Relaxed structures from a DFT study of Ge on Zn's site in Zn2SnO4 (P4122)

They can include metastable forms and reference structures, such as a clean host or a free molecule. Learned potentials proposed many of the starting structures, and made any amorphous part.

A periodic cell (GeO64Sn16Zn31, charge +2), relaxed in r2SCAN:
112
Lattice="6.133 6.133 -8.6148 6.133 -6.133 -8.6148 -6.133 6.133 -8.6148" pbc="T T T"
O 6.05 4.592 -23.642
Zn 4.714 6.123 -23.645
O 4.546 3.205 -21.619
O 4.564 6.083 -21.59
Zn 6.13 4.749 -21.529
O 7.706 3.201 -21.448
Zn 4.573 7.688 -20.435
O 2.923 4.542 -19.456
Sn 7.563 3.071 -19.383
O 6.191 4.568 -19.436
O 2.892 1.568 -19.282
O 6.19 1.562 -19.303
O 9.07 1.575 -19.285
O 2.921 7.712 -19.298
Zn 4.583 4.596 -18.301
O 7.734 0.042 -17.278
O 1.419 2.836 -17.289
O 7.752 2.937 -17.311
O 1.564 6.187 -17.289
O 1.576 9.083 -17.314
O 4.53 0.041 -17.184
O 1.399 0.186 -17.237
O 10.863 0.183 -17.226
Sn 3.081 1.438 -17.229
Zn 6.133 1.352 -17.23
Sn 9.184 1.439 -17.233
O 4.512 2.937 -17.152
O 4.559 6.196 -17.173
Sn 3.062 7.572 -17.227
Zn 1.552 4.622 -16.118
Zn 1.538 10.685 -16.122
O -0.025 1.561 -15.311
O 3.194 1.575 -15.177
O 6.074 1.563 -15.159
O 9.372 1.568 -15.18
O 3.203 7.709 -15.159
Zn 4.754 -0.009 -15.069
Sn -1.447 3.08 -15.061
Sn 4.701 3.071 -15.079
Zn -1.38 6.15 -15.074
Zn 4.755 6.14 -15.078
O -0.057 7.706 -15.135
Sn -1.436 9.198 -15.076
O 3.193 -1.573 -14.999
O 6.07 -1.566 -15.021
O 9.347 -1.556 -15.002
O 3.197 4.548 -14.997
O -0.07 4.556 -15.022
O 6.072 4.569 -15.027
Zn 1.6 1.557 -13.982
Zn 7.678 1.559 -13.999
Zn 1.561 7.689 -14.003
O 4.559 -2.933 -12.999
O 4.558 -0.061 -12.979
O -1.574 3.188 -13.017
O 4.557 3.2 -13.014
O -1.573 6.071 -12.975
O 4.575 6.073 -12.964
Sn 3.06 -1.44 -12.924
Zn 6.129 -1.366 -12.932
Sn 9.199 -1.438 -12.923
O 1.557 -0.06 -12.884
O 7.704 -0.062 -12.873
Sn 3.072 4.693 -12.925
Zn 6.134 4.747 -12.933
Zn 0.003 4.767 -12.916
O 1.574 6.072 -12.869
O 7.704 -2.945 -12.832
O 1.571 3.201 -12.847
O 7.717 3.205 -12.843
Zn 4.533 7.689 -11.864
Zn 4.571 1.555 -11.843
Zn -1.547 7.69 -11.848
O 2.933 -1.584 -10.852
Sn 7.578 -3.052 -10.789
O 6.2 -1.578 -10.826
Zn 1.375 0.006 -10.77
Zn 7.51 0.016 -10.774
Sn 1.434 3.062 -10.77
Sn 7.567 3.065 -10.77
O -3.215 4.577 -10.846
O 0.061 4.567 -10.827
O 2.937 4.56 -10.85
O 6.214 4.592 -10.821
Zn 1.377 6.124 -10.778
O 0.058 1.566 -10.714
O 2.928 1.576 -10.689
O 6.188 1.572 -10.711
O 6.157 -4.573 -10.535
Zn 4.579 -1.511 -9.73
Zn -1.552 4.543 -9.698
Zn 4.593 4.55 -9.727
O 1.572 0.064 -8.675
O 1.579 2.923 -8.704
Ge 6.129 -4.675 -8.615
O 4.711 -3.294 -8.56
O 4.567 0.054 -8.559
Zn -0.001 1.374 -8.616
Sn 3.069 1.439 -8.62
Zn 6.132 1.38 -8.616
O -1.581 2.923 -8.529
O 4.555 2.949 -8.534
Zn 1.547 -1.536 -7.547
Zn 1.55 4.543 -7.536
O -0.061 1.566 -6.518
O 3.21 1.579 -6.55
Sn -1.437 3.063 -6.462
O 3.207 -1.592 -6.391
Zn 1.558 1.554 -5.412
Sn 3.064 -1.437 -4.31
O 1.566 -0.051 -4.257
Zn 1.417 -0.011 -2.203

A periodic cell (GeO64Sn16Zn31, charge +2), relaxed in r2SCAN:
112
Lattice="6.133 6.133 -8.6148 6.133 -6.133 -8.6148 -6.133 6.133 -8.6148" pbc="T T T"
Zn 4.718 6.097 -23.695
O 6.076 4.578 -23.625
O 4.556 3.209 -21.62
O 4.579 6.073 -21.599
O 7.701 3.255 -21.462
Zn 6.098 4.714 -21.529
Zn 4.559 7.688 -20.456
O 2.929 4.558 -19.464
O 6.202 4.577 -19.452
Sn 7.571 3.066 -19.384
O 2.922 1.579 -19.3
O 6.195 1.565 -19.324
O 9.069 1.586 -19.301
O 2.928 7.712 -19.301
Zn 4.565 4.58 -18.309
O 1.543 0.066 -17.259
O 7.706 0.058 -17.282
O 1.553 2.915 -17.312
O 7.723 2.929 -17.312
O 1.57 6.195 -17.288
O 1.579 9.057 -17.315
O 10.713 0.065 -17.16
Sn 3.037 1.431 -17.247
Zn 6.129 1.369 -17.23
Sn 9.204 1.437 -17.227
O 4.567 6.186 -17.174
Zn 0.003 7.505 -17.23
Sn 3.07 7.569 -17.232
O 4.538 0.069 -17.137
O 4.51 2.904 -17.103
Zn 1.552 4.591 -16.172
Zn 1.554 10.684 -16.157
O 3.209 7.711 -15.157
Zn 4.806 -0.04 -15.079
O 3.012 1.604 -15.068
O 6.035 1.565 -15.124
O 9.394 1.565 -15.148
Sn -1.441 3.092 -15.059
Sn 4.711 3.094 -15.065
Zn -1.38 6.146 -15.074
Zn 4.77 6.149 -15.082
O -0.052 7.699 -15.125
Sn -1.43 9.195 -15.077
O 3.214 -1.565 -14.995
O 9.345 -1.575 -14.992
O 0.078 1.582 -14.983
O 3.192 4.538 -14.989
O -0.045 4.556 -14.997
O 6.08 4.577 -15.017
Ge 1.563 1.565 -13.992
Zn 7.691 1.563 -13.993
Zn 1.564 7.692 -14.011
O 4.559 -2.925 -13.012
O 4.548 -0.041 -12.994
O 1.581 0.074 -13.012
O -1.565 3.215 -13.003
O 4.532 3.194 -13.014
O -1.587 6.093 -12.976
O 4.574 6.082 -12.983
Sn 3.09 -1.445 -12.938
Zn 6.142 -1.37 -12.921
Sn 9.196 -1.433 -12.921
O 7.703 -0.051 -12.875
O 1.602 3.018 -12.924
Sn 3.092 4.712 -12.937
Zn -0.045 4.814 -12.913
Zn 6.143 4.77 -12.92
O 1.565 6.04 -12.874
O 7.711 -2.918 -12.841
O 7.71 3.208 -12.843
Zn 4.583 1.559 -11.825
Zn -1.567 7.705 -11.842
O 2.904 -1.53 -10.879
O 0.071 4.542 -10.858
O 2.906 4.51 -10.896
Sn 7.564 -3.055 -10.782
O 6.183 -1.561 -10.828
Zn 7.511 0.007 -10.77
Sn 7.565 3.067 -10.768
O -3.207 4.564 -10.847
O 6.187 4.569 -10.829
Zn 1.38 6.125 -10.763
O 6.201 -4.566 -10.739
Zn 1.379 -0.021 -10.689
O 0.072 1.538 -10.738
O 2.912 1.552 -10.684
O 6.191 1.567 -10.712
Sn 1.429 3.039 -10.745
Zn 4.582 -1.551 -9.69
Zn -1.563 4.572 -9.695
Zn 4.582 4.563 -9.695
Zn 6.118 -4.759 -8.692
O 1.579 2.923 -8.695
O 4.567 0.05 -8.554
O 1.571 0.063 -8.641
Zn -0.002 1.37 -8.605
Sn 3.076 1.435 -8.6
O 4.606 -3.231 -8.501
O -1.566 2.927 -8.539
O 4.556 2.93 -8.534
Zn 1.566 -1.554 -7.526
Zn 1.571 4.564 -7.53
O -0.051 1.567 -6.517
O 3.214 1.58 -6.54
Sn -1.425 3.058 -6.471
O 3.208 -1.574 -6.372
O -0.044 4.552 -6.402
Zn 1.564 1.566 -5.387
Sn 3.057 -1.427 -4.3
O 1.565 -0.053 -4.258
Zn -1.545 1.567 -3.242
Zn 1.377 -0.004 -2.169

A periodic cell (GeO160Sn40Zn79, charge +2), relaxed in r2SCAN:
280
Lattice="6.133 12.266 -8.6148 6.133 12.266 8.6148 12.266 -6.133 -8.6148" pbc="T T T"
O 18.369 7.7 -15.304
Zn 16.972 6.124 -15.024
O 16.818 3.219 -13.008
O 16.827 6.09 -12.978
O 16.826 9.316 -13.009
Sn 15.323 4.701 -12.916
O 13.832 6.079 -12.874
O 19.959 9.335 -12.853
Zn 18.394 10.902 -12.899
O 13.853 9.334 -12.842
Zn 16.833 7.685 -11.808
O 15.193 4.559 -10.852
O 15.197 10.682 -10.854
Zn 13.655 0.02 -10.778
Sn 13.698 3.07 -10.769
O 12.323 4.568 -10.826
Zn 13.639 6.131 -10.762
Sn 13.7 9.197 -10.765
Sn 19.829 9.197 -10.769
O 12.33 10.701 -10.828
O 18.455 10.696 -10.823
Zn 19.775 12.266 -10.765
O 12.325 1.564 -10.715
O 15.194 1.577 -10.686
O 12.325 7.7 -10.716
O 15.189 7.706 -10.679
O 18.459 7.695 -10.713
O 18.459 13.832 -10.718
O 21.332 13.851 -10.685
Zn 10.701 4.582 -9.699
Zn 16.84 4.58 -9.693
Zn 10.722 10.682 -9.703
Zn 16.839 10.706 -9.686
O 13.835 0.052 -8.676
O 13.841 2.926 -8.698
O 13.833 6.19 -8.665
O 7.718 9.09 -8.697
O 13.842 9.058 -8.696
O 13.827 12.32 -8.669
O 19.964 12.326 -8.67
O 19.976 15.192 -8.697
Ge 12.264 -4.676 -8.613
O 10.7 0.051 -8.552
Zn 12.265 1.389 -8.614
Sn 15.335 1.442 -8.614
O 10.699 6.193 -8.559
O 16.834 6.193 -8.56
Zn 12.268 7.504 -8.612
Zn 18.4 7.508 -8.612
Sn 9.202 7.568 -8.612
Sn 15.332 7.565 -8.607
O 10.662 12.309 -8.569
O 16.829 12.323 -8.559
O 7.54 12.449 -8.616
Zn 12.272 13.632 -8.615
Zn 18.394 13.641 -8.616
Sn 15.33 13.698 -8.616
Sn 21.464 13.7 -8.617
O 10.693 2.928 -8.533
O 10.69 9.062 -8.53
O 16.821 9.058 -8.527
O 16.817 15.193 -8.533
Zn 13.811 -1.501 -7.5
Zn 7.69 4.578 -7.541
Zn 13.826 4.575 -7.536
Zn 7.668 10.679 -7.497
Zn 13.823 10.7 -7.542
Zn 19.952 10.703 -7.548
Zn 19.942 16.818 -7.532
O 9.373 -4.56 -6.562
O 9.322 13.852 -6.564
O 9.346 1.574 -6.546
O 12.211 1.568 -6.514
O 15.473 1.582 -6.543
Sn 10.835 3.074 -6.462
Zn 10.892 6.135 -6.46
Zn 17.025 6.133 -6.463
O 6.076 7.716 -6.52
O 9.337 7.722 -6.545
O 12.207 7.702 -6.511
O 15.478 7.706 -6.535
O 18.34 7.697 -6.511
Sn 4.695 9.204 -6.46
Sn 10.834 9.203 -6.461
Sn 16.968 9.197 -6.458
Zn 10.895 12.265 -6.455
Zn 17.019 12.266 -6.464
O 12.193 13.835 -6.533
O 15.467 13.84 -6.546
O 18.335 13.832 -6.513
O 21.605 13.855 -6.547
Sn 10.834 15.345 -6.465
Sn 16.959 15.333 -6.463
Zn 17.019 18.401 -6.462
Sn 10.817 -3.047 -6.435
O 9.336 -1.594 -6.388
O 12.196 -1.578 -6.402
Zn 10.888 0.02 -6.448
O 9.338 4.558 -6.377
O 12.213 4.569 -6.402
O 15.479 4.565 -6.369
O 6.046 10.733 -6.414
O 9.326 10.705 -6.391
O 12.203 10.706 -6.408
O 15.472 10.68 -6.372
O 18.341 10.698 -6.402
O 12.202 16.839 -6.415
O 15.467 16.823 -6.381
O 18.336 16.834 -6.407
O 21.612 16.851 -6.388
Zn 7.694 1.562 -5.392
Zn 13.829 1.571 -5.381
Zn 7.696 7.687 -5.386
Zn 13.826 7.687 -5.392
Zn 7.735 13.83 -5.368
Zn 13.823 13.825 -5.39
Zn 19.954 13.822 -5.391
Zn 19.939 19.958 -5.374
O 10.694 -0.066 -4.364
O 4.544 3.205 -4.389
O 10.691 3.206 -4.392
O 16.833 3.216 -4.385
O 4.566 6.077 -4.36
O 10.705 6.076 -4.358
O 16.833 9.332 -4.373
O 10.684 9.352 -4.394
O 10.687 12.216 -4.371
O 16.832 12.203 -4.353
O 10.673 15.471 -4.402
O 16.818 15.477 -4.392
O 10.695 18.34 -4.367
O 16.829 18.345 -4.367
Zn 6.128 -1.371 -4.307
Sn 9.193 -1.432 -4.301
O 7.697 -0.059 -4.259
O 13.826 -0.058 -4.26
Sn 9.201 4.701 -4.307
Sn 15.342 4.705 -4.302
Zn 6.138 4.76 -4.31
Zn 12.269 4.758 -4.308
O 7.701 6.077 -4.254
O 16.854 6.077 -4.336
Sn 9.189 10.84 -4.313
Sn 15.329 10.834 -4.31
Zn 6.123 10.885 -4.291
Zn 12.258 10.896 -4.305
Zn 18.397 10.901 -4.323
O 7.68 12.215 -4.277
O 13.828 12.206 -4.253
Sn 9.193 16.97 -4.31
Zn 12.264 17.028 -4.307
Sn 15.326 16.97 -4.312
Zn 18.391 17.026 -4.306
O 13.829 18.347 -4.251
O 7.707 3.204 -4.224
O 13.855 3.215 -4.216
O 13.845 6.081 -4.241
O 7.702 9.349 -4.232
O 13.851 9.333 -4.215
O 19.97 9.317 -4.218
O 19.967 12.202 -4.249
O 13.835 15.474 -4.228
O 19.978 15.471 -4.228
Zn 4.588 1.565 -3.243
Zn 10.708 1.565 -3.233
Zn 4.581 7.698 -3.234
Zn 10.714 7.698 -3.238
Zn 16.794 7.69 -3.247
Zn 10.71 13.83 -3.232
Zn 16.841 13.836 -3.239
Zn 10.712 19.959 -3.238
Zn 16.846 19.958 -3.236
Zn 7.511 0.003 -2.155
Sn 7.565 3.066 -2.155
Sn 13.7 3.067 -2.151
O 2.93 4.54 -2.225
O 6.193 4.569 -2.212
O 9.059 4.554 -2.237
O 12.331 4.57 -2.202
O 15.207 4.57 -2.221
Zn 7.515 6.137 -2.155
Zn 13.634 6.13 -2.16
Sn 7.568 9.2 -2.157
Sn 13.695 9.211 -2.152
Sn 19.848 9.219 -2.179
O 6.192 10.702 -2.21
O 9.053 10.7 -2.246
O 12.328 10.708 -2.205
O 15.206 10.681 -2.232
O 18.471 10.691 -2.208
Zn 13.643 12.281 -2.158
Sn 13.697 15.338 -2.155
O 9.052 16.82 -2.246
O 12.321 16.839 -2.211
O 15.188 16.828 -2.241
Zn 13.641 18.402 -2.153
Sn 13.706 21.466 -2.155
O 6.177 1.569 -2.086
O 9.054 1.571 -2.073
O 6.193 7.702 -2.102
O 9.068 7.718 -2.075
O 12.336 7.703 -2.084
Zn 7.51 12.265 -2.148
O 9.056 13.844 -2.079
O 12.322 13.839 -2.103
O 15.195 13.845 -2.072
O 12.323 19.981 -2.093
O 15.198 19.992 -2.066
O 2.89 1.573 -2.05
O 15.209 7.72 -2.049
O 18.428 7.701 -1.921
Zn 16.866 4.544 -1.115
Zn 4.596 4.604 -1.079
Zn 10.702 4.575 -1.082
Zn 10.699 10.717 -1.085
Zn 16.851 10.77 -1.122
Zn 10.702 16.848 -1.084
O 1.421 2.84 -0.059
O 7.697 2.921 -0.085
O 7.703 6.196 -0.057
O 7.715 9.062 -0.088
O 13.899 9.085 -0.078
O 7.702 12.328 -0.053
O 13.834 12.334 -0.059
O 7.708 15.191 -0.086
O 13.843 15.199 -0.085
O 13.83 18.47 -0.053
Sn 3.085 1.434 0.002
O 13.87 6.179 -0.047
O 16.99 6.315 0.005
Zn 6.139 7.516 0.001
Zn 12.265 7.503 -0.002
Sn 9.205 7.569 -0.005
Sn 15.315 7.569 0
O 10.702 12.329 0.049
Sn 9.202 13.702 -0.007
Zn 12.263 13.653 -0.003
Sn 15.334 13.708 -0.003
Zn 12.265 19.777 -0.001
O 4.499 2.949 0.077
O 4.567 6.2 0.061
O 10.708 6.194 0.051
O 16.977 8.975 0.061
O 4.556 9.067 0.084
O 10.7 9.065 0.078
O 10.685 15.202 0.079
O 10.7 18.467 0.054
O 10.681 21.355 0.085
Zn 7.692 4.575 1.067
Zn 7.689 10.705 1.067
Zn 13.806 10.739 1.081
O 6.079 7.71 2.101
O 9.347 7.713 2.066
O 12.219 7.707 2.082
Sn 10.832 9.204 2.148
Zn 10.889 12.272 2.149
O 9.344 13.844 2.066
O 12.206 13.836 2.099
Sn 10.833 15.338 2.147
O 3.187 4.547 2.229
Zn 4.766 6.148 2.158
Sn 4.702 9.206 2.153
O 6.079 10.705 2.211
O 9.337 10.693 2.234
O 12.205 10.705 2.213
O 9.332 16.82 2.238
O 12.204 16.839 2.209
Zn 10.895 18.405 2.151
Zn 7.7 7.688 3.222
Zn 7.701 13.817 3.202
O 10.693 9.343 4.223
Sn 9.204 10.832 4.297
Zn 6.145 10.878 4.295
O 10.693 12.214 4.259
Sn 9.203 16.97 4.3
O 7.716 9.347 4.394
O 7.702 12.222 4.369
O 6.221 10.729 6.418
O 9.054 10.718 6.387
Zn 7.558 12.254 6.415

A periodic cell (GeO64Sn16Zn31, charge +2), relaxed in HSE06:
112
Lattice="6.133 6.133 -8.6148 6.133 -6.133 -8.6148 -6.133 6.133 -8.6148" pbc="T T T"
O 6.034 4.58 -23.636
Zn 4.713 6.12 -23.644
O 4.538 3.201 -21.623
O 4.558 6.07 -21.587
Zn 6.13 4.741 -21.521
O 7.714 3.202 -21.436
Zn 4.579 7.682 -20.43
O 2.925 4.533 -19.465
Sn 7.572 3.073 -19.379
O 6.21 4.561 -19.428
O 2.886 1.575 -19.269
O 6.206 1.572 -19.303
O 9.07 1.585 -19.274
O 2.923 7.72 -19.286
Zn 4.591 4.603 -18.304
O 7.747 0.054 -17.274
O 1.417 2.836 -17.293
O 7.765 2.94 -17.315
O 1.569 6.2 -17.284
O 1.585 9.084 -17.323
O 4.517 0.053 -17.188
O 1.401 0.196 -17.229
O 10.862 0.194 -17.234
Sn 3.076 1.441 -17.226
Zn 6.132 1.351 -17.231
Sn 9.19 1.441 -17.235
O 4.555 6.21 -17.178
Sn 3.063 7.577 -17.226
O 4.499 2.941 -17.147
Zn 1.54 4.632 -16.111
Zn 1.524 10.676 -16.114
O -0.035 1.571 -15.317
O 3.194 1.585 -15.188
O 6.058 1.573 -15.159
O 9.377 1.574 -15.192
O 3.199 7.718 -15.167
Zn 4.745 -0.007 -15.072
Sn -1.451 3.081 -15.064
Sn 4.691 3.074 -15.084
Zn -1.387 6.15 -15.072
Zn 4.747 6.139 -15.08
O -0.072 7.713 -15.13
Sn -1.446 9.197 -15.075
O 3.187 -1.581 -14.988
O 9.344 -1.565 -14.989
O 3.191 4.542 -14.988
O -0.085 4.551 -15.018
O 6.054 4.561 -15.035
Zn 1.605 1.55 -13.983
Zn 7.673 1.55 -14.003
Zn 1.555 7.688 -13.999
O 4.549 -2.937 -13.007
O 4.553 -0.072 -12.979
O -1.578 3.181 -13.026
O 4.55 3.202 -13.026
O -1.579 6.056 -12.971
O 4.569 6.062 -12.962
Sn 3.061 -1.442 -12.923
Zn 6.127 -1.375 -12.939
Sn 9.199 -1.443 -12.921
O 1.563 -0.071 -12.885
O 7.709 -0.077 -12.877
Sn 3.07 4.691 -12.925
Zn 6.134 4.741 -12.941
Zn 0.004 4.758 -12.908
O 1.578 6.061 -12.869
O 7.708 -2.952 -12.823
O 1.582 3.196 -12.84
O 7.725 3.201 -12.839
Zn 4.527 7.683 -11.864
Zn 4.576 1.555 -11.849
Zn -1.543 7.684 -11.845
O 2.939 -1.59 -10.86
O -3.213 4.569 -10.858
O 2.943 4.552 -10.86
Sn 7.581 -3.05 -10.786
O 6.215 -1.582 -10.83
Zn 1.384 0.007 -10.767
Zn 7.518 0.017 -10.775
Sn 1.444 3.064 -10.77
Sn 7.577 3.064 -10.773
O 0.081 4.56 -10.82
O 6.23 4.579 -10.826
Zn 1.385 6.127 -10.776
O 0.076 1.575 -10.718
O 2.933 1.586 -10.68
O 6.203 1.58 -10.717
O 6.167 -4.562 -10.53
Zn 4.59 -1.501 -9.737
Zn -1.545 4.549 -9.701
Zn 4.606 4.542 -9.734
O 1.576 0.077 -8.669
O 1.588 2.93 -8.71
Ge 6.131 -4.676 -8.616
O 4.714 -3.295 -8.557
O 4.561 0.068 -8.563
Zn -0.001 1.386 -8.616
Sn 3.068 1.445 -8.621
Zn 6.132 1.391 -8.616
O -1.589 2.929 -8.522
O 4.547 2.951 -8.524
Zn 1.541 -1.53 -7.543
Zn 1.543 4.55 -7.531
O 3.208 1.586 -6.561
O -0.079 1.575 -6.515
Sn -1.447 3.064 -6.462
O 3.207 -1.602 -6.382
O -0.083 4.561 -6.413
Zn 1.552 1.548 -5.418
Sn 3.064 -1.443 -4.311
O 1.572 -0.063 -4.261
Zn 1.417 -0.013 -2.204

A periodic cell (GeO64Sn16Zn31, charge +1, net moment 1 μB), relaxed in HSE06:
112
Lattice="6.133 6.133 -8.6148 6.133 -6.133 -8.6148 -6.133 6.133 -8.6148" pbc="T T T"
O 6.036 4.583 -23.637
Zn 4.711 6.122 -23.642
O 4.538 3.201 -21.624
O 4.562 6.071 -21.585
Zn 6.129 4.738 -21.522
O 7.712 3.202 -21.437
Zn 4.579 7.684 -20.431
O 2.926 4.536 -19.465
Sn 7.569 3.073 -19.379
O 6.207 4.564 -19.429
O 2.891 1.574 -19.276
O 6.202 1.571 -19.304
O 9.068 1.584 -19.275
O 2.923 7.719 -19.286
Zn 4.589 4.601 -18.303
O 7.739 0.05 -17.277
O 1.427 2.84 -17.297
O 7.76 2.942 -17.316
O 1.567 6.2 -17.286
O 1.583 9.083 -17.324
O 4.525 0.05 -17.185
O 1.408 0.191 -17.233
O 10.856 0.192 -17.229
Sn 3.082 1.438 -17.231
Zn 6.132 1.351 -17.231
Sn 9.181 1.438 -17.232
O 4.556 6.211 -17.176
Sn 3.062 7.577 -17.226
O 4.504 2.942 -17.146
Zn 1.543 4.625 -16.116
Zn 1.527 10.679 -16.118
O -0.037 1.57 -15.309
O 3.196 1.583 -15.187
O 6.061 1.571 -15.158
O 9.373 1.574 -15.187
O 3.197 7.717 -15.167
Zn 4.747 -0.006 -15.07
Sn -1.454 3.083 -15.056
Sn 4.695 3.073 -15.083
Zn -1.385 6.148 -15.072
Zn 4.747 6.139 -15.08
O -0.07 7.711 -15.131
Sn -1.445 9.197 -15.074
O 3.187 -1.58 -14.988
O 9.343 -1.566 -14.991
O 3.193 4.542 -14.988
O -0.082 4.551 -15.018
O 6.057 4.564 -15.033
Zn 1.602 1.55 -13.986
Zn 7.675 1.551 -14.001
Zn 1.554 7.689 -13.997
O 4.549 -2.937 -13.007
O 4.555 -0.072 -12.979
O -1.578 3.185 -13.019
O 4.552 3.202 -13.025
O -1.577 6.058 -12.973
O 4.57 6.062 -12.965
Sn 3.061 -1.441 -12.923
Zn 6.128 -1.376 -12.938
Sn 9.2 -1.441 -12.922
O 1.561 -0.07 -12.882
O 7.708 -0.075 -12.875
Sn 3.07 4.691 -12.924
Zn 6.135 4.738 -12.94
Zn 0.003 4.756 -12.909
O 1.576 6.061 -12.868
O 7.709 -2.948 -12.828
O 1.581 3.196 -12.841
O 7.725 3.202 -12.838
Zn 4.576 1.556 -11.85
Zn 4.528 7.683 -11.862
Zn -1.544 7.684 -11.846
O 2.937 -1.59 -10.859
O -3.213 4.567 -10.856
O 2.944 4.553 -10.859
Sn 7.585 -3.051 -10.791
O 6.213 -1.582 -10.829
Zn 1.384 0.006 -10.768
Zn 7.516 0.015 -10.776
Sn 1.446 3.065 -10.77
Sn 7.576 3.064 -10.773
O 0.078 4.56 -10.821
O 6.227 4.582 -10.825
Zn 1.384 6.127 -10.777
O 0.076 1.574 -10.715
O 2.934 1.585 -10.681
O 6.201 1.579 -10.716
O 6.168 -4.563 -10.539
Zn 4.588 -1.508 -9.732
Zn -1.546 4.549 -9.7
Zn 4.604 4.546 -9.729
O 1.575 0.078 -8.671
O 1.588 2.928 -8.711
Ge 6.132 -4.676 -8.617
O 4.704 -3.293 -8.55
O 4.564 0.067 -8.561
Zn -0.001 1.389 -8.616
Sn 3.069 1.444 -8.622
Zn 6.132 1.393 -8.616
O -1.589 2.928 -8.522
O 4.548 2.95 -8.523
Zn 1.542 -1.531 -7.545
Zn 1.544 4.549 -7.533
O 3.208 1.586 -6.561
O -0.078 1.574 -6.517
Sn -1.448 3.064 -6.463
O 3.204 -1.597 -6.383
O -0.081 4.56 -6.411
Zn 1.552 1.55 -5.417
Sn 3.064 -1.441 -4.31
O 1.569 -0.062 -4.262
Zn 1.419 -0.011 -2.205

A periodic cell (GeO64Sn16Zn31, charge +2), relaxed in DD-RSH-CAM:
112
Lattice="6.133 6.133 -8.6148 6.133 -6.133 -8.6148 -6.133 6.133 -8.6148" pbc="T T T"
O 6.018 4.572 -23.637
Zn 4.706 6.12 -23.645
O 4.526 3.2 -21.634
O 4.553 6.049 -21.586
Zn 6.129 4.728 -21.52
O 7.722 3.202 -21.423
Zn 4.585 7.676 -20.434
O 2.922 4.524 -19.474
Sn 7.581 3.073 -19.378
O 6.225 4.555 -19.424
O 2.88 1.583 -19.256
O 6.222 1.578 -19.302
O 9.071 1.593 -19.267
O 2.924 7.728 -19.276
Zn 4.593 4.608 -18.301
O 7.756 0.074 -17.273
O 1.418 2.833 -17.304
O 7.781 2.94 -17.329
O 1.575 6.222 -17.282
O 1.592 9.083 -17.336
O 4.508 0.073 -17.189
O 1.402 0.219 -17.227
O 10.862 0.219 -17.235
Sn 3.068 1.449 -17.223
Zn 6.132 1.361 -17.231
Sn 9.196 1.449 -17.238
O 4.549 6.23 -17.18
Sn 3.064 7.587 -17.226
O 4.483 2.941 -17.134
Zn 1.537 4.644 -16.108
Zn 1.517 10.677 -16.113
O -0.049 1.581 -15.326
O 3.193 1.592 -15.195
O 6.041 1.578 -15.16
O 9.383 1.583 -15.206
O 3.197 7.728 -15.179
Zn 4.732 -0.007 -15.071
Sn -1.455 3.082 -15.065
Sn 4.683 3.073 -15.085
Zn -1.398 6.149 -15.072
Zn 4.736 6.14 -15.082
O -0.09 7.72 -15.127
Sn -1.455 9.197 -15.074
O 3.185 -1.592 -14.976
O 9.343 -1.576 -14.975
O -0.099 4.547 -15.021
O 3.192 4.535 -14.975
O 6.038 4.555 -15.038
Zn 1.605 1.544 -13.979
Zn 7.668 1.544 -14.002
Zn 1.549 7.682 -13.997
O 4.538 -2.938 -13.021
O 4.547 -0.091 -12.978
O -1.585 3.182 -13.04
O 4.542 3.202 -13.04
O -1.584 6.038 -12.969
O 4.562 6.043 -12.963
Sn 3.061 -1.451 -12.924
Sn 9.197 -1.453 -12.919
Zn 6.127 -1.389 -12.939
O 1.569 -0.09 -12.885
O 7.715 -0.095 -12.879
Zn 0.004 4.744 -12.909
Sn 3.07 4.681 -12.924
Zn 6.134 4.727 -12.942
O 1.584 6.042 -12.87
O 7.716 -2.951 -12.809
O 1.593 3.196 -12.827
O 7.737 3.2 -12.828
Zn 4.583 1.549 -11.851
Zn 4.526 7.676 -11.868
Zn -1.538 7.677 -11.846
O 2.938 -1.598 -10.872
O 2.945 4.541 -10.872
O -3.212 4.557 -10.872
Sn 7.585 -3.049 -10.784
O 6.229 -1.586 -10.826
Zn 1.395 0.007 -10.766
Zn 7.529 0.016 -10.775
Sn 1.455 3.064 -10.769
Sn 7.586 3.064 -10.774
O 0.098 4.554 -10.818
O 6.246 4.572 -10.825
Zn 1.398 6.126 -10.777
O 0.093 1.582 -10.719
O 2.934 1.595 -10.669
O 6.221 1.587 -10.721
O 6.181 -4.552 -10.522
Zn 4.594 -1.489 -9.739
Zn 4.613 4.543 -9.735
Zn -1.541 4.556 -9.699
O 1.582 0.097 -8.668
O 1.596 2.93 -8.722
Ge 6.132 -4.667 -8.616
O 4.556 0.09 -8.565
Zn -0.001 1.4 -8.616
Zn 6.132 1.406 -8.616
Sn 3.066 1.454 -8.623
O 4.714 -3.299 -8.545
O -1.599 2.93 -8.51
O 4.538 2.95 -8.511
Zn 1.538 -1.525 -7.546
Zn 1.539 4.557 -7.534
O 3.207 1.595 -6.572
O -0.095 1.582 -6.514
Sn -1.457 3.065 -6.463
O 3.209 -1.61 -6.373
O -0.099 4.555 -6.414
Zn 1.546 1.542 -5.414
Sn 3.066 -1.453 -4.313
O 1.578 -0.084 -4.262
Zn 1.424 -0.013 -2.203
